Relaxed crystal structures

Fe4O5(OH)3 (Pm), relaxed in r2SCAN+U:
{"group": "Pm", "cell": {"a": 9.881, "b": 2.993, "c": 4.638, "beta": 87.65}, "sites": [["Fe", "1a", 0.132, 0, 0.965], ["Fe", "1b", 0.3432, 0.5, 0.4462], ["Fe", "1b", 0.8508, 0.5, -0.0085], ["Fe", "1a", 0.6421, 0, 0.5142], ["O", "1a", 0.7909, 0, 0.2356], ["O", "1b", 0.6954, 0.5, 0.7583], ["O", "1b", 0.1978, 0.5, 0.7395], ["O", "1a", 0.2857, 0, 0.213], ["O", "1a", 0.9426, 0, 0.7475], ["O", "1b", 0.5448, 0.5, 0.2783], ["O", "1b", 0.0313, 0.5, 0.1574], ["O", "1a", 0.4402, 0, 0.6843], ["H", "1a", 0.9335, 0, 0.5394], ["H", "1b", 0.577, 0.5, 0.0753], ["H", "1a", 0.4084, 0, 0.8868]]}

KFe3O6 (P6322), relaxed in r2SCAN+U:
{"group": "P6_322", "cell": {"a": 5.081, "c": 12.998}, "sites": [["K", "2a", 0, 0, 0], ["Fe", "2b", 0, 0, 0.25], ["Fe", "2c", "1/3", "2/3", 0.25], ["Fe", "2d", "1/3", "2/3", 0.75], ["O", "12i", 0.6462, 0.6683, 0.3271]]}

Fe2Mo2O10H3 (P-1), relaxed in r2SCAN+U:
{"group": "P-1", "cell": {"a": 5.666, "b": 5.652, "c": 7.733, "alpha": 111.44, "beta": 111.84, "gamma": 69.47}, "sites": [["Fe", "1g", 0, 0.5, 0.5], ["Fe", "1f", 0.5, 0, 0.5], ["Mo", "2i", 0.407, 0.4188, 0.2106], ["O", "2i", 0.133, 0.1583, 0.5832], ["O", "2i", 0.2744, 0.2803, 0.9699], ["O", "2i", 0.2963, 0.3322, 0.3697], ["O", "2i", 0.7561, 0.3235, 0.2692], ["O", "2i", 0.3164, 0.7622, 0.259], ["H", "1b", 0, 0, 0.5], ["H", "2i", 0.171, 0.1884, 0.7238]]}

KFe3O6·2H2O (P1), relaxed in r2SCAN+U:
{"group": "P1", "cell": {"a": 5.133, "b": 5.132, "c": 7.31, "alpha": 84.98, "beta": 102.51, "gamma": 119.95}, "sites": [["K", "1a", 0.5, 0.667, 0.5], ["Fe", "1a", -0.1456, 0.0997, -0.0004], ["Fe", "1a", 0.1866, 0.7664, -0.0029], ["Fe", "1a", 0.5222, 0.4336, 0.0002], ["O", "1a", 0.2343, 0.0844, 0.1365], ["O", "1a", -0.0747, 0.4609, 0.1392], ["O", "1a", 0.54, 0.7711, 0.1342], ["O", "1a", 0.4527, 0.0732, 0.8592], ["O", "1a", 0.8307, 0.7597, 0.8623], ["O", "1a", 0.1411, 0.4511, 0.8573], ["O", "1a", 0.0976, -0.0786, 0.4923], ["O", "1a", 0.7367, 0.2753, 0.5026], ["H", "1a", 0.2504, 0.0071, 0.6068], ["H", "1a", 0.1986, 0.0093, 0.3869], ["H", "1a", 0.8927, 0.3737, 0.6144], ["H", "1a", 0.8317, 0.3724, 0.3966]]}

Fe2MoO5(OH) (P1), relaxed in r2SCAN+U:
{"group": "P1", "cell": {"a": 5.391, "b": 5.401, "c": 9.753, "alpha": 80.21, "beta": 84.66, "gamma": 60.37}, "sites": [["Fe", "1a", 0, 0, 0], ["Fe", "1a", 0.0036, 0.505, 0.5009], ["Fe", "1a", 0.306, 0.3494, 0.998], ["Fe", "1a", 0.6902, 0.6515, 0.0038], ["Mo", "1a", 0.3365, 0.891, 0.3193], ["Mo", "1a", 0.6704, 0.1183, 0.6825], ["O", "1a", 0.0119, 0.6537, 0.0883], ["O", "1a", 0.029, 0.3217, 0.9099], ["O", "1a", 0.0531, 0.196, 0.377], ["O", "1a", 0.2953, 0.5881, 0.3788], ["O", "1a", 0.3348, 0.9591, 0.1241], ["O", "1a", 0.3511, 0.1683, 0.625], ["O", "1a", 0.3513, 0.6996, 0.891], ["O", "1a", 0.6524, 0.2797, 0.109], ["O", "1a", 0.6579, 0.8406, 0.3752], ["O", "1a", 0.6603, 0.0681, 0.8779], ["O", "1a", 0.7107, 0.4213, 0.6214], ["O", "1a", 0.9558, 0.8097, 0.6284], ["H", "1a", 0.3633, 0.7363, 0.7906], ["H", "1a", 0.6472, 0.2398, 0.2094]]}

KFe3O6·2H2O (P1), relaxed in r2SCAN:
{"group": "P1", "cell": {"a": 5.114, "b": 5.096, "c": 7.235, "alpha": 83.13, "beta": 101.68, "gamma": 121.24}, "sites": [["K", "1a", 0.5, 0.667, 0.5], ["Fe", "1a", -0.153, -0.0038, -0.0054], ["Fe", "1a", 0.1785, 0.6602, -0.0114], ["Fe", "1a", 0.5129, 0.3291, -0.0067], ["O", "1a", 0.2275, -0.0054, 0.1274], ["O", "1a", -0.0993, 0.3517, 0.1306], ["O", "1a", 0.5176, 0.6553, 0.1268], ["O", "1a", 0.4397, -0.0198, 0.85], ["O", "1a", 0.8029, 0.6543, 0.8589], ["O", "1a", 0.1357, 0.3577, 0.8488], ["O", "1a", 0.1077, 0.0287, 0.4908], ["O", "1a", 0.7475, 0.3076, 0.4937], ["H", "1a", 0.2396, 0.0147, 0.6043], ["H", "1a", 0.1993, 0.0312, 0.3851], ["H", "1a", 0.8962, 0.3247, 0.6063], ["H", "1a", 0.8392, 0.319, 0.3857]]}
